Relaxed structures from a DFT study of P on S's site at the I2 stacking fault on (0001) in CdS (P63mc)

They can include metastable forms and reference structures, such as a clean host or a free molecule. Learned potentials proposed many of the starting structures, and made any amorphous part.

A guest at one site (Cd96PS95, charge -1), relaxed in r2SCAN:
192
Lattice="12.4917 -7.2121 0 0 14.4242 0 -2.082 -1.202 27.0713" pbc="T T T"
Cd 6.264 -3.61 -0.002
Cd 8.341 -0.012 -0.002
Cd 10.392 3.602 -0.002
Cd 0.005 7.23 -0.002
Cd 4.16 7.23 -0.002
Cd 8.315 7.2 -0.002
S 10.413 -3.607 2.543
S 6.243 3.605 2.543
S 2.082 10.822 2.543
S 6.252 -3.61 2.556
S -0.021 -0.012 2.57
S 4.186 -0.012 2.57
S 8.334 -0.002 2.556
S 2.082 3.632 2.569
S 10.405 3.603 2.556
S 0 7.219 2.556
S 4.165 7.219 2.556
S 8.322 7.21 2.556
Cd 2.082 1.203 3.316
Cd 10.41 -6.01 3.374
Cd 4.165 -2.404 3.374
Cd 8.335 -2.408 3.369
Cd 6.246 1.202 3.374
Cd 10.41 1.203 3.379
Cd 0.001 4.809 3.374
Cd 4.164 4.809 3.374
Cd 8.321 4.804 3.369
Cd 2.082 8.423 3.369
Cd 6.246 8.415 3.379
Cd 0 12.021 3.375
S 10.404 -6.007 5.936
S 4.165 -2.41 5.936
S 8.329 -2.404 5.93
S 2.082 1.203 5.903
S 6.252 1.205 5.936
S 10.41 1.203 5.937
S -0.005 4.812 5.936
S 4.169 4.812 5.936
S 8.327 4.808 5.93
S 2.082 8.415 5.93
S 6.246 8.415 5.937
S 0 12.014 5.936
Cd 0.007 0.004 6.734
Cd 4.157 0.004 6.735
Cd 2.082 3.599 6.735
Cd 6.248 -3.605 6.758
Cd 10.409 -3.605 6.759
Cd 8.328 -0.002 6.757
Cd 6.247 3.607 6.76
Cd 10.408 3.608 6.757
Cd 0.002 7.214 6.758
Cd 4.162 7.214 6.757
Cd 8.328 7.21 6.757
Cd 2.082 10.817 6.759
S 6.249 -3.606 9.313
S 10.411 -3.605 9.314
S 0.001 0.001 9.296
S 4.163 0 9.297
S 8.329 -0.001 9.312
S 2.082 3.606 9.297
S 6.245 3.606 9.314
S 10.408 3.607 9.313
S 0.001 7.215 9.313
S 4.163 7.214 9.312
S 8.327 7.21 9.313
S 2.083 10.819 9.314
Cd 10.414 -6.013 10.132
Cd 4.166 -2.4 10.134
Cd 8.33 -2.404 10.142
Cd 2.082 1.202 10.127
Cd 6.242 1.199 10.133
Cd 10.409 1.203 10.139
Cd 0.004 4.808 10.134
Cd 4.159 4.807 10.133
Cd 8.326 4.807 10.142
Cd 2.083 8.416 10.142
Cd 6.246 8.414 10.139
Cd 0 12.025 10.132
S 10.411 -6.011 12.685
S 4.167 -2.404 12.686
S 8.331 -2.403 12.692
S 2.082 1.202 12.68
S 6.245 1.199 12.686
S 10.408 1.204 12.69
S 0.001 4.811 12.686
S 4.161 4.809 12.686
S 8.325 4.807 12.693
S 2.084 8.417 12.692
S 6.246 8.412 12.69
S 0 12.022 12.685
Cd 8.329 -4.809 13.524
Cd 2.084 -1.201 13.521
Cd 6.247 -1.203 13.53
Cd 10.413 -1.2 13.53
Cd 0.001 2.406 13.521
Cd 4.163 2.404 13.521
Cd 8.324 2.402 13.53
Cd 2.082 6.012 13.53
Cd 6.242 6.008 13.53
Cd 10.409 6.01 13.525
Cd 0 9.618 13.524
Cd 4.167 9.618 13.53
S 8.326 -4.807 16.07
S 2.086 -1.203 16.066
S 6.25 -1.204 16.076
S 10.411 -1.198 16.076
S 0 2.408 16.066
S 4.165 2.405 16.067
S 8.323 2.402 16.076
S 2.082 6.015 16.076
S 6.241 6.008 16.076
S 10.406 6.008 16.069
S 0 9.615 16.07
S 4.168 9.615 16.076
Cd 6.248 -3.607 16.929
Cd 10.408 -3.604 16.914
Cd 0 0 16.905
Cd 4.167 0.002 16.914
Cd 8.328 0 16.93
Cd 2.085 3.608 16.914
Cd 6.243 3.605 16.929
Cd 10.409 3.603 16.915
Cd 0 7.215 16.929
Cd 4.164 7.213 16.93
Cd 8.324 7.213 16.915
Cd 2.082 10.816 16.914
S 0 0 19.439
S 6.248 -3.607 19.471
S 10.403 -3.602 19.453
S 4.171 0.005 19.453
S 8.328 0 19.471
S 2.09 3.61 19.453
S 6.243 3.605 19.47
S 10.41 3.598 19.453
S 0 7.215 19.471
S 4.164 7.213 19.471
S 8.32 7.217 19.453
S 2.082 10.81 19.453
Cd 8.333 -4.811 20.322
Cd 2.084 -1.203 20.287
Cd 6.243 -1.202 20.317
Cd 10.412 -1.204 20.317
Cd 0 2.407 20.287
Cd 4.159 2.402 20.322
Cd 8.329 2.407 20.317
Cd 2.081 6.008 20.317
Cd 6.248 6.01 20.317
Cd 10.407 6.009 20.286
Cd 0 9.622 20.322
Cd 4.163 9.619 20.317
S 2.084 -1.202 22.807
S 0 2.406 22.808
S 10.408 6.01 22.807
S 8.339 -4.814 22.861
S 6.244 -1.203 22.856
S 10.412 -1.203 22.856
S 4.154 2.399 22.861
S 8.328 2.407 22.856
S 2.08 6.01 22.856
S 6.248 6.009 22.856
S 0 9.629 22.861
S 4.164 9.619 22.856
Cd 6.255 -3.61 23.696
Cd 10.436 -3.618 23.707
Cd 4.141 -0.016 23.707
Cd 8.328 0.001 23.692
Cd 2.056 3.594 23.707
Cd 6.238 3.602 23.696
Cd 10.408 3.635 23.707
Cd 0 7.222 23.696
Cd 4.164 7.213 23.692
Cd 8.352 7.196 23.707
Cd 2.085 10.847 23.707
Cd 0 0 23.773
S 6.267 -3.617 26.242
S 10.415 -3.57 26.246
P 0 0 26.24
S 4.193 -0.022 26.246
S 8.328 0.001 26.237
S 2.077 3.642 26.246
S 6.225 3.595 26.242
S 10.377 3.593 26.246
S 0 7.237 26.242
S 4.164 7.213 26.237
S 8.3 7.19 26.246
S 2.115 10.805 26.246
Cd 8.364 -4.829 27.048
Cd -2.016 -1.164 27.047
Cd 2.017 -1.163 27.047
Cd 0 2.329 27.047
Cd 4.128 2.384 27.048
Cd 0 9.659 27.048
